Relaxed structures from a DFT study of these cases:
- MoOCl4 adsorbed on a full inhibitor layer of aniline (bound by aniline → C6H6N* + ½ H2; 4.5 per nm²) on bare TiN(100)
- the reaction [C6H6N]* + MoOCl4 → Cl* + [C6H6N]MoOCl3 at a full inhibitor layer of aniline (bound by aniline → C6H6N* + ½ H2; 4.5 per nm²) on bare TiN(100)
- the reaction MoOCl4 → MoOCl3* + Cl* at a full inhibitor layer of aniline (bound by aniline → C6H6N* + ½ H2; 4.5 per nm²) on bare TiN(100)
- MoOCl4 adsorbed on a full inhibitor layer of aniline (bound by aniline → C6H6N* + ½ H2; 4.5 per nm²), less one molecule per cell, on bare TiN(100)
- the reaction MoOCl4 → MoOCl3* + Cl* at a full inhibitor layer of aniline (bound by aniline → C6H6N* + ½ H2; 4.5 per nm²), less one molecule per cell, on bare TiN(100)

They can include metastable forms and reference structures, such as a clean host or a free molecule. Learned potentials proposed many of the starting structures, and made any amorphous part.

A slab (C48Cl4H48MoN88OTi80, net moment 1.9 μB), relaxed in r2SCAN+rVV10 with the first 80 atoms held:
270
Lattice="13.3585 0 0 0 13.3585 0 0 0 27.5" pbc="T T F"
N 0 0 6
N 6.679 0 6
Ti 4.676 0.668 6
Ti 11.355 0.668 6
N 2.672 1.336 6
N 9.351 1.336 6
Ti 0.668 2.004 6
Ti 7.347 2.004 6
N 5.343 2.672 6
N 12.023 2.672 6
Ti 3.34 3.34 6
Ti 10.019 3.34 6
N 1.336 4.008 6
N 8.015 4.008 6
Ti 6.011 4.676 6
Ti 12.691 4.676 6
N 4.008 5.343 6
N 10.687 5.343 6
Ti 2.004 6.011 6
Ti 8.683 6.011 6
N 0 6.679 6
N 6.679 6.679 6
Ti 4.676 7.347 6
Ti 11.355 7.347 6
N 2.672 8.015 6
N 9.351 8.015 6
Ti 0.668 8.683 6
Ti 7.347 8.683 6
N 5.343 9.351 6
N 12.023 9.351 6
Ti 3.34 10.019 6
Ti 10.019 10.019 6
N 1.336 10.687 6
N 8.015 10.687 6
Ti 6.011 11.355 6
Ti 12.691 11.355 6
N 4.008 12.023 6
N 10.687 12.023 6
Ti 2.004 12.691 6
Ti 8.683 12.691 6
Ti 0 0 8.112
Ti 6.679 0 8.112
N 4.676 0.668 8.112
N 11.355 0.668 8.112
Ti 2.672 1.336 8.112
Ti 9.351 1.336 8.112
N 0.668 2.004 8.112
N 7.347 2.004 8.112
Ti 5.343 2.672 8.112
Ti 12.023 2.672 8.112
N 3.34 3.34 8.112
N 10.019 3.34 8.112
Ti 1.336 4.008 8.112
Ti 8.015 4.008 8.112
N 6.011 4.676 8.112
N 12.691 4.676 8.112
Ti 4.008 5.343 8.112
Ti 10.687 5.343 8.112
N 2.004 6.011 8.112
N 8.683 6.011 8.112
Ti 0 6.679 8.112
Ti 6.679 6.679 8.112
N 4.676 7.347 8.112
N 11.355 7.347 8.112
Ti 2.672 8.015 8.112
Ti 9.351 8.015 8.112
N 0.668 8.683 8.112
N 7.347 8.683 8.112
Ti 5.343 9.351 8.112
Ti 12.023 9.351 8.112
N 3.34 10.019 8.112
N 10.019 10.019 8.112
Ti 1.336 10.687 8.112
Ti 8.015 10.687 8.112
N 6.011 11.355 8.112
N 12.691 11.355 8.112
Ti 4.008 12.023 8.112
Ti 10.687 12.023 8.112
N 2.004 12.691 8.112
N 8.683 12.691 8.112
Ti 4.701 0.645 10.208
Ti 11.393 0.671 10.212
N 2.667 1.334 10.241
N 9.358 1.33 10.234
Ti 0.629 1.99 10.217
Ti 7.345 2.015 10.21
N 5.343 2.676 10.237
Ti 3.348 3.356 10.236
Ti 10.026 3.364 10.225
N 1.332 4.004 10.237
N 8.025 4.006 10.247
Ti 6.048 4.691 10.221
Ti 12.685 4.692 10.245
N 4.004 5.348 10.241
Ti 1.955 6.035 10.217
Ti 8.662 6.003 10.249
N 0 6.681 10.233
Ti 4.712 7.324 10.229
Ti 11.398 7.332 10.239
N 2.677 8.015 10.248
Ti 0.646 8.68 10.24
N 12.02 9.349 10.249
N 5.337 9.355 10.246
Ti 3.312 10.026 10.227
Ti 10.02 10.011 10.236
Ti 12.73 11.344 10.23
Ti 6.042 11.362 10.224
N 4.001 12.02 10.246
N 10.688 12.023 10.245
Ti 1.958 12.681 10.216
Ti 8.639 12.669 10.214
N 6.678 0.005 10.254
N 12.017 2.681 10.265
N 10.682 5.353 10.267
N 6.689 6.688 10.262
N 9.36 8.005 10.258
Ti 7.352 8.696 10.25
N 1.339 10.674 10.257
N 8.02 10.68 10.256
N 13.354 13.353 10.256
Ti 2.67 1.344 12.215
Ti 9.351 1.331 12.207
Ti 5.331 2.667 12.228
Ti 1.344 4.013 12.217
Ti 4.002 5.348 12.247
Ti 2.675 8.01 12.234
Ti 5.351 9.344 12.241
Ti 4.001 12.031 12.239
Ti 10.689 12.012 12.225
N 11.33 0.649 12.29
N 4.624 0.666 12.293
N 0.68 2.003 12.332
N 7.361 2.004 12.269
N 10.015 3.33 12.287
N 6.008 4.666 12.302
N 12.709 4.681 12.331
N 2.011 6.008 12.349
N 8.682 6.018 12.326
N 11.354 7.336 12.292
Ti 9.341 8.035 12.26
N 0.698 8.666 12.326
N 3.358 10.007 12.344
N 10.03 10.022 12.322
N 5.984 11.368 12.328
N 12.682 11.36 12.31
N 2.012 12.705 12.317
N 8.699 12.709 12.318
N 3.337 3.335 12.392
Ti 10.705 5.354 12.373
N 4.668 7.348 12.353
N 7.357 8.695 12.367
Ti 12.028 9.318 12.447
Ti 6.635 0.041 12.511
Ti 12.014 2.66 12.465
Ti 8.027 3.967 12.548
Ti 6.67 6.652 12.523
Ti 1.378 10.675 12.532
Ti 8.001 10.739 12.52
Ti 13.334 13.34 12.522
Ti 0.034 6.657 12.826
H 4.629 4.87 14.215
N 6.45 0.529 14.402
N 12.116 9.126 14.397
N 13.228 0.009 14.492
H 9.265 1.476 14.487
N 8.006 3.861 14.471
N 6.672 6.574 14.524
H 9.447 8.993 14.464
N 1.372 10.794 14.463
N 8.039 11.042 14.466
H 7.037 1.321 14.649
O 0.067 6.534 14.556
H 6.157 9.15 14.57
H 11.468 11.328 14.571
H 4.864 11.744 14.592
Cl 11.868 2.613 14.698
H 2.553 8.398 14.71
H 13.074 9.265 14.708
H 0.94 11.705 14.659
H 8.661 11.808 14.711
H 0.411 0.822 14.785
H 7.632 4.769 14.756
Cl 10.619 5.512 14.837
H 7.469 7.056 14.931
H 1.97 2.443 15.014
H 0.755 4.294 15.008
C 4.75 5.262 15.22
C 9.957 8.557 15.322
C 11.358 8.641 15.402
C 5.718 0.149 15.497
C 8.988 1.874 15.463
C 5.864 6.061 15.515
C 6.402 9.609 15.524
C 11.564 11.892 15.495
C 4.905 12.364 15.486
C 8.381 3.13 15.572
C 2.334 8.909 15.647
C 1.687 10.155 15.633
C 7.386 10.606 15.588
C 12.445 12.979 15.564
H 3.089 4.147 15.918
N 0.458 4.327 15.982
C 1.787 2.335 16.084
C 3.921 4.763 16.206
H 2.929 0.537 16.27
Mo 12.629 5.808 16.317
H 9.794 0.168 16.437
H 8.138 8.232 16.375
C 9.215 8.185 16.429
C 9.303 1.119 16.574
C 11.972 8.273 16.631
H 5.02 8.405 16.59
H 10.288 10.557 16.576
H 3.808 10.955 16.645
C 10.946 11.409 16.645
C 5.837 0.864 16.707
H 6.414 1.779 16.722
C 0.99 3.301 16.727
C 5.793 9.146 16.674
C 4.349 11.886 16.659
C 12.563 0.271 16.809
C 2.329 1.277 16.783
H 3.168 7.338 16.827
C 2.699 8.313 16.839
H 13.026 8.493 16.762
H 13.15 1.17 16.872
C 8.152 3.61 16.873
C 6.132 6.256 16.887
C 1.363 10.742 16.874
C 7.691 11.139 16.855
H 0.839 11.69 16.887
H 8.394 11.958 16.922
H 7.725 4.595 16.992
H 7.015 6.811 17.174
C 4.168 5.015 17.548
C 9.814 7.848 17.636
C 11.196 7.907 17.735
C 5.28 0.376 17.872
C 9.028 1.593 17.85
Cl 11.244 4.675 17.851
C 5.301 5.754 17.874
C 6.165 9.617 17.926
C 11.16 11.998 17.883
C 4.559 12.544 17.862
C 11.957 13.136 17.947
C 8.46 2.854 17.989
C 7.112 10.633 18.003
C 2.082 1.156 18.15
C 0.765 3.178 18.107
Cl 0.657 6.39 18.128
C 2.439 8.94 18.055
C 1.744 10.144 18.062
H 3.5 4.631 18.308
H 9.212 7.563 18.489
H 0.16 3.91 18.615
H 2.486 0.315 18.694
H 9.283 0.997 18.718
H 11.692 7.684 18.67
H 5.42 0.928 18.795
C 1.314 2.11 18.799
H 5.684 9.231 18.817
H 10.686 11.59 18.768
H 4.167 12.121 18.779
H 12.101 0.303 18.885
H 5.55 5.94 18.913
H 8.274 3.266 18.974
H 2.721 8.457 18.981
H 1.493 10.625 19.001
H 7.384 11.057 18.963
H 1.124 2.022 19.863

A slab (C42ClH42N87Ti80), relaxed in r2SCAN+rVV10 with the first 80 atoms held:
252
Lattice="13.3585 0 0 0 13.3585 0 0 0 27.5" pbc="T T F"
N 0 0 6
N 6.679 0 6
Ti 4.676 0.668 6
Ti 11.355 0.668 6
N 2.672 1.336 6
N 9.351 1.336 6
Ti 0.668 2.004 6
Ti 7.347 2.004 6
N 5.343 2.672 6
N 12.023 2.672 6
Ti 3.34 3.34 6
Ti 10.019 3.34 6
N 1.336 4.008 6
N 8.015 4.008 6
Ti 6.011 4.676 6
Ti 12.691 4.676 6
N 4.008 5.343 6
N 10.687 5.343 6
Ti 2.004 6.011 6
Ti 8.683 6.011 6
N 0 6.679 6
N 6.679 6.679 6
Ti 4.676 7.347 6
Ti 11.355 7.347 6
N 2.672 8.015 6
N 9.351 8.015 6
Ti 0.668 8.683 6
Ti 7.347 8.683 6
N 5.343 9.351 6
N 12.023 9.351 6
Ti 3.34 10.019 6
Ti 10.019 10.019 6
N 1.336 10.687 6
N 8.015 10.687 6
Ti 6.011 11.355 6
Ti 12.691 11.355 6
N 4.008 12.023 6
N 10.687 12.023 6
Ti 2.004 12.691 6
Ti 8.683 12.691 6
Ti 0 0 8.112
Ti 6.679 0 8.112
N 4.676 0.668 8.112
N 11.355 0.668 8.112
Ti 2.672 1.336 8.112
Ti 9.351 1.336 8.112
N 0.668 2.004 8.112
N 7.347 2.004 8.112
Ti 5.343 2.672 8.112
Ti 12.023 2.672 8.112
N 3.34 3.34 8.112
N 10.019 3.34 8.112
Ti 1.336 4.008 8.112
Ti 8.015 4.008 8.112
N 6.011 4.676 8.112
N 12.691 4.676 8.112
Ti 4.008 5.343 8.112
Ti 10.687 5.343 8.112
N 2.004 6.011 8.112
N 8.683 6.011 8.112
Ti 0 6.679 8.112
Ti 6.679 6.679 8.112
N 4.676 7.347 8.112
N 11.355 7.347 8.112
Ti 2.672 8.015 8.112
Ti 9.351 8.015 8.112
N 0.668 8.683 8.112
N 7.347 8.683 8.112
Ti 5.343 9.351 8.112
Ti 12.023 9.351 8.112
N 3.34 10.019 8.112
N 10.019 10.019 8.112
Ti 1.336 10.687 8.112
Ti 8.015 10.687 8.112
N 6.011 11.355 8.112
N 12.691 11.355 8.112
Ti 4.008 12.023 8.112
Ti 10.687 12.023 8.112
N 2.004 12.691 8.112
N 8.683 12.691 8.112
Ti 4.714 0.644 10.211
Ti 11.388 0.675 10.237
N 2.675 1.336 10.246
N 9.359 1.32 10.247
Ti 0.638 1.991 10.229
Ti 7.355 2.01 10.226
N 5.343 2.675 10.236
Ti 10.014 3.331 10.221
Ti 3.336 3.354 10.238
N 1.333 4.007 10.249
N 8.02 3.998 10.249
Ti 6.04 4.691 10.226
Ti 12.693 4.663 10.228
N 4.005 5.345 10.246
N 10.675 5.339 10.238
Ti 1.983 6.03 10.239
Ti 8.638 5.996 10.226
Ti 4.699 7.326 10.23
Ti 11.361 7.35 10.19
N 2.68 8.016 10.237
N 9.343 8.008 10.243
Ti 0.673 8.71 10.204
Ti 7.344 8.689 10.237
N 5.339 9.356 10.245
Ti 3.327 10.029 10.226
Ti 10.009 10.023 10.244
N 1.346 10.692 10.246
Ti 6.049 11.361 10.226
Ti 12.721 11.353 10.232
N 4.011 12.024 10.244
Ti 1.971 12.688 10.217
Ti 8.647 12.675 10.231
N 6.686 0.002 10.26
N 12.018 2.674 10.273
N 6.678 6.687 10.26
N 13.354 6.688 10.272
N 12.021 9.352 10.27
N 8.021 10.679 10.264
N 10.69 12.024 10.253
N 13.357 13.355 10.261
Ti 9.349 1.337 12.239
Ti 2.677 1.353 12.225
Ti 5.35 2.66 12.221
Ti 10.681 5.328 12.231
N 11.265 7.299 12.172
N 0.733 8.713 12.23
Ti 5.344 9.354 12.237
Ti 10.691 12.002 12.239
N 4.661 0.678 12.301
N 11.34 0.66 12.342
N 0.688 2.002 12.332
N 7.358 2.008 12.312
N 10.027 3.33 12.311
Ti 1.326 4.038 12.252
N 6.012 4.67 12.301
N 12.689 4.719 12.323
Ti 3.985 5.338 12.257
N 8.681 6.005 12.333
N 4.653 7.348 12.339
Ti 2.657 8.004 12.258
Ti 9.35 8.014 12.25
N 3.372 10.027 12.32
N 6.004 11.345 12.336
N 12.689 11.337 12.331
Ti 4.013 12.051 12.252
N 2.023 12.703 12.318
Ti 12.039 2.679 12.448
N 3.34 3.339 12.39
N 1.983 6.022 12.398
Ti 13.308 6.731 12.38
N 7.344 8.675 12.351
Ti 12.073 9.282 12.379
N 10.045 10.008 12.356
N 8.7 12.699 12.352
Ti 8.037 3.993 12.534
Ti 6.654 6.658 12.5
Ti 1.387 10.689 12.476
Ti 8.007 10.677 12.535
Ti 13.348 13.342 12.509
Ti 6.654 13.355 12.531
N 12.539 7.992 14.091
H 4.971 4.523 14.254
H 3.137 8.567 14.311
N 1.373 10.588 14.448
N 13.318 0.001 14.496
N 6.421 0.219 14.467
H 9.639 1.846 14.469
N 8.048 3.998 14.484
N 6.536 6.667 14.505
N 8.051 10.777 14.508
H 11.574 11.308 14.509
H 4.311 11.877 14.503
H 5.875 9.193 14.634
H 13.336 8.258 14.665
H 10.248 9.225 14.696
H 0.519 0.795 14.8
Cl 12.23 2.931 14.785
H 7.649 4.887 14.79
H 0.828 11.358 14.827
H 8.817 11.386 14.792
H 7.198 0.741 14.874
H 7.137 7.381 14.907
C 11.501 7.484 14.905
C 10.332 8.23 15.118
C 2.355 8.461 15.068
C 4.908 5.005 15.223
C 4.239 12.741 15.171
C 5.351 0.234 15.326
H 12.474 5.61 15.313
C 1.538 9.58 15.349
C 9.109 2.023 15.404
C 8.334 3.186 15.547
C 5.74 6.116 15.48
C 11.59 6.214 15.486
C 6.021 9.852 15.491
C 11.678 11.828 15.459
H 2.989 6.505 15.643
C 7.163 10.671 15.551
C 12.593 12.899 15.562
C 2.357 7.345 15.894
H 2.36 12.088 15.942
H 3.546 3.543 15.981
C 9.329 7.758 15.961
C 3.17 12.792 16.059
C 4.15 4.41 16.223
H 8.475 8.397 16.167
H 10.012 0.328 16.33
C 10.57 5.731 16.298
C 5.336 1.114 16.425
C 9.385 1.197 16.481
H 4.258 9.151 16.482
H 10.345 10.494 16.479
H 6.187 1.766 16.574
C 9.446 6.509 16.556
C 0.84 9.57 16.578
C 5.126 9.793 16.552
C 11.019 11.336 16.581
H 10.657 4.737 16.724
C 7.372 11.399 16.74
C 12.78 0.099 16.847
C 7.87 3.49 16.845
C 5.761 6.595 16.809
H 0.238 10.433 16.842
H 8.238 12.049 16.805
H 0.097 0.942 16.945
H 7.25 4.369 16.984
C 1.583 7.317 17.045
H 6.382 7.45 17.049
C 3.169 0.324 17.124
H 8.667 6.139 17.211
C 4.272 1.154 17.306
C 0.857 8.455 17.397
C 4.183 4.903 17.52
C 8.907 1.505 17.749
H 1.577 6.437 17.675
C 5.338 10.538 17.705
H 2.342 0.333 17.823
C 4.997 6.001 17.798
C 6.474 11.34 17.789
C 11.233 11.89 17.837
C 8.161 2.669 17.921
C 12.121 12.959 17.955
H 4.309 1.842 18.143
H 3.592 4.442 18.302
H 0.279 8.468 18.314
H 4.624 10.498 18.518
H 9.133 0.859 18.589
H 10.718 11.495 18.704
H 6.654 11.941 18.673
H 5.034 6.406 18.803
H 12.295 0.057 18.923
H 7.781 2.932 18.903

A slab (C42Cl4H42MoN87OTi80), relaxed in r2SCAN+rVV10 with the first 80 atoms held:
257
Lattice="13.3585 0 0 0 13.3585 0 0 0 27.5" pbc="T T F"
N 0 0 6
N 6.679 0 6
Ti 4.676 0.668 6
Ti 11.355 0.668 6
N 2.672 1.336 6
N 9.351 1.336 6
Ti 0.668 2.004 6
Ti 7.347 2.004 6
N 5.343 2.672 6
N 12.023 2.672 6
Ti 3.34 3.34 6
Ti 10.019 3.34 6
N 1.336 4.008 6
N 8.015 4.008 6
Ti 6.011 4.676 6
Ti 12.691 4.676 6
N 4.008 5.343 6
N 10.687 5.343 6
Ti 2.004 6.011 6
Ti 8.683 6.011 6
N 0 6.679 6
N 6.679 6.679 6
Ti 4.676 7.347 6
Ti 11.355 7.347 6
N 2.672 8.015 6
N 9.351 8.015 6
Ti 0.668 8.683 6
Ti 7.347 8.683 6
N 5.343 9.351 6
N 12.023 9.351 6
Ti 3.34 10.019 6
Ti 10.019 10.019 6
N 1.336 10.687 6
N 8.015 10.687 6
Ti 6.011 11.355 6
Ti 12.691 11.355 6
N 4.008 12.023 6
N 10.687 12.023 6
Ti 2.004 12.691 6
Ti 8.683 12.691 6
Ti 0 0 8.112
Ti 6.679 0 8.112
N 4.676 0.668 8.112
N 11.355 0.668 8.112
Ti 2.672 1.336 8.112
Ti 9.351 1.336 8.112
N 0.668 2.004 8.112
N 7.347 2.004 8.112
Ti 5.343 2.672 8.112
Ti 12.023 2.672 8.112
N 3.34 3.34 8.112
N 10.019 3.34 8.112
Ti 1.336 4.008 8.112
Ti 8.015 4.008 8.112
N 6.011 4.676 8.112
N 12.691 4.676 8.112
Ti 4.008 5.343 8.112
Ti 10.687 5.343 8.112
N 2.004 6.011 8.112
N 8.683 6.011 8.112
Ti 0 6.679 8.112
Ti 6.679 6.679 8.112
N 4.676 7.347 8.112
N 11.355 7.347 8.112
Ti 2.672 8.015 8.112
Ti 9.351 8.015 8.112
N 0.668 8.683 8.112
N 7.347 8.683 8.112
Ti 5.343 9.351 8.112
Ti 12.023 9.351 8.112
N 3.34 10.019 8.112
N 10.019 10.019 8.112
Ti 1.336 10.687 8.112
Ti 8.015 10.687 8.112
N 6.011 11.355 8.112
N 12.691 11.355 8.112
Ti 4.008 12.023 8.112
Ti 10.687 12.023 8.112
N 2.004 12.691 8.112
N 8.683 12.691 8.112
N 13.357 0.009 10.237
Ti 4.69 0.657 10.214
N 2.67 1.335 10.244
Ti 0.658 2.019 10.223
Ti 7.363 1.982 10.246
N 5.343 2.676 10.238
Ti 9.992 3.329 10.249
Ti 3.303 3.353 10.212
Ti 6.058 4.682 10.221
Ti 12.731 4.688 10.228
N 4.009 5.343 10.236
N 10.684 5.34 10.247
Ti 1.961 6.009 10.218
Ti 8.634 6.002 10.22
Ti 4.713 7.329 10.216
Ti 11.383 7.334 10.216
N 2.682 8.01 10.235
N 9.359 8.009 10.237
Ti 0.674 8.683 10.217
Ti 7.348 8.672 10.224
N 5.337 9.361 10.239
N 12.016 9.355 10.241
Ti 3.308 10.034 10.218
Ti 9.988 10.052 10.207
N 1.338 10.684 10.239
Ti 6.061 11.372 10.216
Ti 12.721 11.362 10.213
N 4.007 12.022 10.242
Ti 1.967 12.692 10.213
N 6.679 0.002 10.26
Ti 11.352 0.646 10.337
N 9.354 1.326 10.284
N 12.013 2.678 10.27
N 1.336 4.01 10.253
N 8.018 3.997 10.261
N -0.001 6.687 10.261
N 6.678 6.681 10.256
N 8.014 10.685 10.252
N 10.691 12.026 10.277
Ti 8.67 12.694 10.254
Ti 5.35 2.663 12.21
Ti 4.017 5.345 12.226
Ti 10.678 5.373 12.221
Ti 2.675 8.023 12.213
Ti 9.344 8.018 12.226
Ti 12.028 9.326 12.223
Ti 5.347 9.353 12.22
Ti 3.984 12.025 12.223
N 4.64 0.673 12.297
Ti 2.66 1.345 12.282
N 0.681 2.019 12.284
N 7.316 1.99 12.33
N 3.366 3.356 12.288
N 10.013 3.361 12.328
N 6.002 4.665 12.335
N 2.024 6.026 12.32
N 8.685 6.034 12.346
N 11.334 7.349 12.328
N 4.656 7.361 12.316
N 0.683 8.688 12.292
N 7.338 8.682 12.299
N 10.02 9.969 12.271
N 12.72 11.33 12.253
N 5.991 11.355 12.349
N 2.035 12.697 12.294
N 8.676 12.661 12.313
N 11.357 0.671 12.369
Ti 9.323 1.3 12.423
Ti 12.055 2.738 12.359
N 12.694 4.716 12.363
N 3.343 10.018 12.354
Ti 13.352 -0.001 12.452
Ti 1.396 4.029 12.521
Ti 8.025 10.663 12.523
Ti 10.732 11.981 12.467
Ti 8.004 4.023 12.554
Ti 6.616 6.692 12.562
Ti 13.346 6.704 12.565
Ti 1.354 10.678 12.561
Ti 6.601 13.315 12.578
H 3.501 2.06 14.088
H 3.72 6.197 14.33
H 8.735 7.98 14.266
O 0.052 13.354 14.363
N 6.46 0.073 14.516
Mo 11.591 0.342 14.487
N 1.507 3.835 14.473
N 8.145 3.966 14.504
N 6.405 6.74 14.51
N 0.059 7.131 14.504
N 8.129 10.58 14.461
N 1.222 10.789 14.474
H 0.593 7.985 14.649
H 0.604 11.595 14.624
H 6.779 1.026 14.698
H 5.5 3.503 14.652
H 9.133 3.991 14.75
C 2.771 1.783 14.847
Cl 11.989 2.704 14.757
Cl 11.053 11.411 14.776
H 7.933 11.506 14.839
Cl 9.264 1.071 14.862
H 11.798 5.09 14.884
H 7.312 6.931 14.933
H 3.177 9.021 14.933
H 0.903 4.481 14.979
H 5.324 11.036 14.973
C 8.998 8.44 15.215
C 1.86 2.78 15.275
C 4.165 6.145 15.321
H 3.801 13.317 15.294
C 5.514 6.491 15.529
C 8.621 9.772 15.451
C 3.061 0.673 15.637
C 6.037 3.402 15.595
C 7.414 3.684 15.635
C 12.979 6.659 15.722
C 1.64 10.33 15.699
C 6.271 12.816 15.74
C 12.141 5.542 15.807
C 2.669 9.386 15.824
C 5.678 11.55 15.863
H 9.773 6.604 15.999
H 2.298 5.57 16.182
C 9.522 7.635 16.215
C 3.333 5.812 16.381
C 1.314 2.626 16.564
H 4.271 2.902 16.69
C 5.332 3.103 16.75
H 7.197 1.06 16.83
C 8.808 10.265 16.757
H 0.232 11.551 16.786
C 6.719 0.094 16.911
Cl 11.753 0.305 16.9
C 2.465 0.513 16.873
H 0.633 3.382 16.938
C 8.044 3.647 16.895
H 9.108 3.848 16.947
C 5.958 6.541 16.87
C 0.026 7.263 16.928
H 0.65 8.145 16.891
C 1.025 10.814 16.872
C 11.784 5.001 17.034
H 8.549 11.298 16.964
H 11.19 4.095 17.065
H 6.987 6.825 17.065
C 3.069 8.95 17.076
C 5.582 10.942 17.103
H 3.87 8.233 17.151
H 5.172 9.947 17.171
C 1.609 1.515 17.334
C 9.704 8.144 17.494
H 2.688 13.004 17.48
C 3.806 5.812 17.684
C 9.343 9.467 17.75
C 5.126 6.193 17.917
C 5.972 3.08 17.984
C 7.333 3.356 18.047
C 13.012 6.732 18.148
C 1.435 10.368 18.116
C 12.22 5.585 18.217
C 2.462 9.434 18.229
C 6.573 12.856 18.151
H 1.147 1.42 18.309
H 10.124 7.52 18.271
C 6.012 11.588 18.257
H 3.15 5.541 18.502
H 9.485 9.885 18.739
H 5.411 2.847 18.88
H 5.517 6.212 18.928
H 6.923 0.022 19.033
H 7.853 3.335 18.998
H 0.947 10.756 19.003
H 13.35 7.219 19.056
H 11.95 5.155 19.173
H 2.79 9.085 19.202
H 5.919 11.101 19.219
